Relaxed surfaces of MnSe2 (P-3m1)

Miller indices refer to the conventional cell with roughly a = 3.7 Å, c = 5.9 Å. A slab's termination, or an adsorbate's site, needn't be the most stable one. Unless it was free, the lattice is the bulk crystal's, which may come from another functional.

A (0001) slab (2 Mn and 4 Se atoms, net moment 5.9 μB), relaxed in RPBE:
6
Lattice="3.5746 0 0 -1.7873 3.0957 0 0 0 23.0863" pbc="T T F"
Se 1.787 1.032 6.047
Mn 0 0 7.462
Se 0 2.064 8.877
Se 1.787 1.032 14.209
Mn 0 0 15.624
Se 0 2.064 17.04

A (0001) slab with O added as an adsorbate (6 Mn, 1 O and 12 Se atoms, net moment 17.8 μB), relaxed in RPBE with the first 9 atoms held:
19
Lattice="0 6.1913 0 -5.3618 3.0957 0 0 0 23.0863" pbc="T T F"
Se -1.787 1.032 4.797
Se -3.575 4.128 4.797
Se 0 4.128 4.797
Mn 0 0 6.212
Mn -1.787 3.096 6.212
Mn -3.575 6.191 6.212
Se -3.575 2.064 7.627
Se 0 2.064 7.627
Se -1.787 5.159 7.627
Se 0 3.885 12.898
Se -3.699 3.811 13.002
Se -1.663 6.907 13.002
Mn -1.819 2.843 14.276
Mn -3.543 5.939 14.276
Mn 0 5.758 14.528
Se -1.943 4.775 15.781
Se -3.419 7.87 15.781
Se 0 2.386 15.952
O 0 0.616 16.112

A (0001) slab (6 Mn and 12 Se atoms, net moment 17.7 μB), relaxed in RPBE with the first 9 atoms held:
18
Lattice="0 6.1913 0 -5.3618 3.0957 0 0 0 23.0863" pbc="T T F"
Se -1.787 1.032 4.797
Se -3.575 4.128 4.797
Se 0 4.128 4.797
Mn 0 0 6.212
Mn -1.787 3.096 6.212
Mn -3.575 6.191 6.212
Se -3.575 2.064 7.627
Se 0 2.064 7.627
Se -1.787 5.159 7.627
Se -3.575 3.943 13.013
Se 0 3.944 13.013
Se -1.787 7.038 13.013
Mn -1.787 2.911 14.428
Mn -3.574 6.006 14.428
Mn 0 6.006 14.429
Se 0 1.879 15.843
Se -1.788 4.975 15.843
Se -3.574 8.07 15.843

A (0001) slab with O2H added as an adsorbate (1 H, 6 Mn, 2 O and 12 Se atoms, net moment 18.5 μB), relaxed in RPBE with the first 9 atoms held:
21
Lattice="0 6.1913 0 -5.3618 3.0957 0 0 0 23.0863" pbc="T T F"
Se -1.787 1.032 4.797
Se -3.575 4.128 4.797
Se 0 4.128 4.797
Mn 0 0 6.212
Mn -1.787 3.096 6.212
Mn -3.575 6.191 6.212
Se -3.575 2.064 7.627
Se 0 2.064 7.627
Se -1.787 5.159 7.627
Se -1.807 1.088 12.936
Se -3.521 4.284 12.87
Se -0.088 4.282 12.88
Mn -1.81 3.146 14.313
Mn -5.285 3.249 14.29
Mn -3.688 6.339 14.293
Se -1.814 5.266 15.654
Se -3.593 2.174 15.751
Se -0.024 2.174 15.752
O -1.876 4.75 17.614
O -1.852 5.891 18.48
H -2.808 6.042 18.637
